Relaxed crystal structures

Sr2MgAlN3 (P63mc), relaxed in r2SCAN:
{"group": "P6_3mc", "cell": {"a": 3.523, "c": 20.445}, "sites": [["Sr", "2a", 0, 0, 0], ["Sr", "2b", "1/3", "2/3", 0.1399], ["Mg", "2b", "1/3", "2/3", 0.8611], ["Al", "2a", 0, 0, 0.2741], ["N", "2a", 0, 0, 0.3658], ["N", "2b", "1/3", "2/3", 0.567], ["N", "2b", "1/3", "2/3", 0.7489]]}

Sr2MgAlN3 (Cm), relaxed in r2SCAN:
{"group": "Cm", "cell": {"a": 11.475, "b": 3.443, "c": 6.38, "beta": 123.59}, "sites": [["Sr", "2a", 0.345, 0, 0.379], ["Sr", "2a", 0.2069, 0, 0.6964], ["Al", "2a", 0.6045, 0, 0.9707], ["Mg", "2a", 0.9834, 0, 0.1128], ["N", "2a", 1.0117, 0, 0.7986], ["N", "2a", 0.6095, 0, 0.2778], ["N", "2a", 0.7852, 0, 0.036]]}

Sr2MgAlN3 (P21), relaxed in r2SCAN:
{"group": "P2_1", "cell": {"a": 5.913, "b": 6.206, "c": 6.309, "beta": 115.93}, "sites": [["Sr", "2a", 0.3368, 0.66, 0.8367], ["Sr", "2a", 0.7238, 0.3748, 0.6811], ["Al", "2a", 0.1675, 0.1293, 0.6749], ["Mg", "2a", 0.8324, 0.8997, 0.8035], ["N", "2a", 0.1327, 0.134, 0.9677], ["N", "2a", 0.939, 0.8882, 0.5112], ["N", "2a", 0.492, 0.0448, 0.7293]]}

Sr2MgAlN3 (P-1), relaxed in r2SCAN:
{"group": "P-1", "cell": {"a": 5.989, "b": 7.029, "c": 6.227, "alpha": 88.99, "beta": 120.83, "gamma": 107.61}, "sites": [["Sr", "2i", 0.6515, 0.0324, 0.3427], ["Sr", "2i", 0.6638, 0.5351, 0.3454], ["Al", "2i", 0.1183, 0.1563, 0.9345], ["Mg", "2i", 0.1338, 0.6578, 0.9407], ["N", "2i", 0.0784, 0.1297, 0.2282], ["N", "2i", 0.0703, 0.6569, 0.2485], ["N", "2i", 0.4756, 0.2447, -0.0038]]}

Sr2MgAlN3 (P41), relaxed in r2SCAN:
{"group": "P4_1", "cell": {"a": 6.398, "c": 10.197}, "sites": [["Sr", "4a", 0.4514, 0.2437, 0.12], ["Sr", "4a", 0.7609, 0.9307, 0.9234], ["Al", "4a", 0.9512, 0.2756, 0.1321], ["Mg", "4a", 0.76, 0.4359, 0.9101], ["N", "4a", 0.7639, 0.5161, 0.1061], ["N", "4a", 1.0456, 0.2167, 0.9548], ["N", "4a", 0.1464, 0.3657, 0.2603]]}

Sr2MgAlN3 (P21/c), relaxed in r2SCAN:
{"group": "P2_1/n", "cell": {"a": 11.661, "b": 6.299, "c": 6.241, "beta": 114.67}, "sites": [["Sr", "4e", 0.1499, 0.6408, 0.0827], ["Sr", "4e", 0.6538, 0.6479, 0.0743], ["Al", "4e", 0.0811, 0.1094, 0.934], ["Mg", "4e", 0.5861, 0.1205, 0.9395], ["N", "4e", 0.0484, 0.1094, 0.2192], ["N", "4e", 0.5436, 0.1366, 0.247], ["N", "4e", 0.24, 0.0025, -0.0089]]}

Sr2MgAlN3 (P212121), relaxed in r2SCAN:
{"group": "P2_12_12_1", "cell": {"a": 10.927, "b": 6.366, "c": 5.937}, "sites": [["Sr", "4a", 0.4004, 0.6728, 0.1692], ["Sr", "4a", 0.5741, 0.3576, 0.8525], ["Al", "4a", 0.329, 0.1158, 0.0485], ["Mg", "4a", 0.6642, 0.8824, 0.9568], ["N", "4a", 0.2856, 0.087, 0.376], ["N", "4a", 0.6966, 0.884, 0.5852], ["N", "4a", 0.4907, 0.0084, 0.0084]]}

Sr2MgAlN3 (Pc), relaxed in r2SCAN:
{"group": "Pc", "cell": {"a": 5.415, "b": 9.319, "c": 5.382, "beta": 100.66}, "sites": [["Sr", "2a", 0.3065, 0.6938, 0.078], ["Sr", "2a", 0.799, 0.3009, 1.0799], ["Al", "2a", 0.3518, 0.0332, 1.0299], ["Mg", "2a", 0.8326, 0.948, 0.0707], ["N", "2a", 0.2163, 0.1909, 0.1613], ["N", "2a", 1.0873, 0.916, 0.8297], ["N", "2a", 0.5606, 0.0759, 0.796]]}

Sr2MgAlN3 (Pc), relaxed in r2SCAN:
{"group": "Pc", "cell": {"a": 5.861, "b": 6.314, "c": 6.177, "beta": 114.4}, "sites": [["Sr", "2a", 0.3065, 0.3855, 0.078], ["Sr", "2a", 0.7064, 0.0973, 0.9277], ["Al", "2a", 0.183, 0.8612, 0.9421], ["Mg", "2a", 0.8424, 0.6294, 0.065], ["N", "2a", 0.122, 0.8935, 0.2334], ["N", "2a", 0.9411, 0.6452, 0.7717], ["N", "2a", 0.5017, 0.7499, 1.0125]]}

Sr2MgAlN3 (P212121), relaxed in r2SCAN:
{"group": "P2_12_12_1", "cell": {"a": 6.458, "b": 6.238, "c": 10.335}, "sites": [["Sr", "4a", 0.6764, 0.7626, 0.2212], ["Sr", "4a", 0.0017, 0.4499, 0.028], ["Al", "4a", 0.1786, 0.774, 0.2349], ["Mg", "4a", 0.0211, 0.9555, 0.0141], ["N", "4a", 0.9969, 0.0337, 0.2137], ["N", "4a", 0.2831, 0.7399, 0.0635], ["N", "4a", 0.3671, 0.8386, 0.3692]]}

Sr2MgAlN3 (C2/c), relaxed in r2SCAN:
{"group": "C2/c", "cell": {"a": 13.506, "b": 11.807, "c": 5.959, "beta": 117.15}, "sites": [["Sr", "8f", 0.3976, 0.09, 0.3506], ["Sr", "4e", 0, 0.2217, 0.25], ["Sr", "4e", 0, 0.9205, 0.25], ["Al", "8f", 0.3128, 0.2641, 0.8914], ["Mg", "8f", 0.2861, 0.4218, 0.3776], ["N", "8f", 0.341, 0.2869, 0.2377], ["N", "8f", 0.3858, 0.1291, 0.8562], ["N", "8f", 0.344, 0.4099, 0.7779]]}

Sr2MgAlN3 (P-1), relaxed in r2SCAN:
{"group": "P-1", "cell": {"a": 6.432, "b": 6.442, "c": 6.33, "alpha": 86.46, "beta": 97.06, "gamma": 123.47}, "sites": [["Sr", "2i", 0.7363, 0.2841, -0.0855], ["Sr", "2i", 0.8008, 0.0748, 0.4403], ["Mg", "2i", 0.6382, 0.5081, 0.3431], ["Al", "2i", 0.1977, 0.1563, 0.1295], ["N", "2i", 0.2418, 0.3895, 0.3315], ["N", "2i", 0.488, 0.1467, 0.2269], ["N", "2i", 0.8976, 0.8203, 0.1659]]}

Sr2MgAlN3 (P21/c), relaxed in r2SCAN:
{"group": "P2_1/c", "cell": {"a": 6.647, "b": 5.621, "c": 11.992, "beta": 86.57}, "sites": [["Sr", "4e", 0.9035, 0.5831, 0.1639], ["Sr", "4e", 0.5784, 0.0787, 0.1459], ["Al", "4e", 0.3403, 0.5608, 0.0601], ["Mg", "4e", 0.1423, 0.1412, 0.0494], ["N", "4e", 0.6049, 0.69, 0.0494], ["N", "4e", 0.2395, 0.3666, 0.1833], ["N", "4e", 0.1433, 0.7791, 0.0131]]}

Sr2MgAlN3 (P1), relaxed in r2SCAN:
{"group": "P1", "cell": {"a": 6.507, "b": 6.339, "c": 6.425, "alpha": 88.96, "beta": 92.65, "gamma": 124.85}, "sites": [["Sr", "1a", 0.7325, 0.3042, 0.8936], ["Sr", "1a", 0.7962, 0.0692, 0.4263], ["Sr", "1a", 0.281, 0.7047, 0.0928], ["Sr", "1a", 0.1983, 0.9262, 0.5535], ["Al", "1a", 0.6014, 0.4808, 0.3251], ["Mg", "1a", 0.1748, 0.1295, 0.1036], ["Mg", "1a", 0.3386, 0.4842, 0.6442], ["Al", "1a", 0.7729, 0.8319, 0.8427], ["N", "1a", 0.2606, 0.3942, 0.3354], ["N", "1a", 0.5023, 0.1493, 0.2305], ["N", "1a", 0.8197, 0.7474, 0.1271], ["N", "1a", 0.7255, 0.5943, 0.6154], ["N", "1a", 0.4939, 0.8498, 0.7624], ["N", "1a", 0.0682, 0.1658, 0.8048]]}

Sr2MgAlN3 (P21/c), relaxed in r2SCAN:
{"group": "P2_1/n", "cell": {"a": 11.713, "b": 6.195, "c": 6.372, "beta": 116.07}, "sites": [["Sr", "4e", 0.9058, 0.6349, 0.0859], ["Sr", "4e", 0.5936, 0.3445, 0.9191], ["Al", "4e", 0.8333, 0.0953, 0.9321], ["Mg", "4e", 0.6683, 0.8644, 0.0698], ["N", "4e", 0.8148, 0.0938, 0.2173], ["N", "4e", 0.7123, 0.8549, 0.7571], ["N", "2a", 0, 0, 0], ["N", "2b", 0.5, 0, 0]]}

Sr2MgAlN3 (P-1), relaxed in r2SCAN:
{"group": "P-1", "cell": {"a": 6.242, "b": 5.924, "c": 6.589, "alpha": 89.71, "beta": 94.72, "gamma": 60.61}, "sites": [["Sr", "2i", 0.2762, 0.4288, 0.0681], ["Sr", "2i", 0.2835, 0.7799, 0.5869], ["Al", "2i", 0.1678, -0.0159, 0.1497], ["Mg", "2i", 0.186, 0.3246, 0.6444], ["N", "2i", 0.0928, 0.2583, 0.34], ["N", "2i", 0.1008, 0.1124, 0.8683], ["N", "2i", 0.4726, 0.6813, 0.2435]]}

Sr2MgAlN3 (P21/c), relaxed in r2SCAN:
{"group": "P2_1/c", "cell": {"a": 5.917, "b": 6.393, "c": 12.296, "beta": 115.39}, "sites": [["Sr", "4e", 0.1623, 0.1966, 0.0843], ["Sr", "4e", 0.2433, 0.0047, 0.3577], ["Mg", "4e", 0.317, 0.0171, 0.8823], ["Al", "4e", 0.3303, 0.748, 0.6648], ["N", "4e", 0.0136, 0.6686, 0.6495], ["N", "4e", 0.3605, 0.716, 0.5156], ["N", "4e", 0.4421, 0.0121, 0.7424]]}
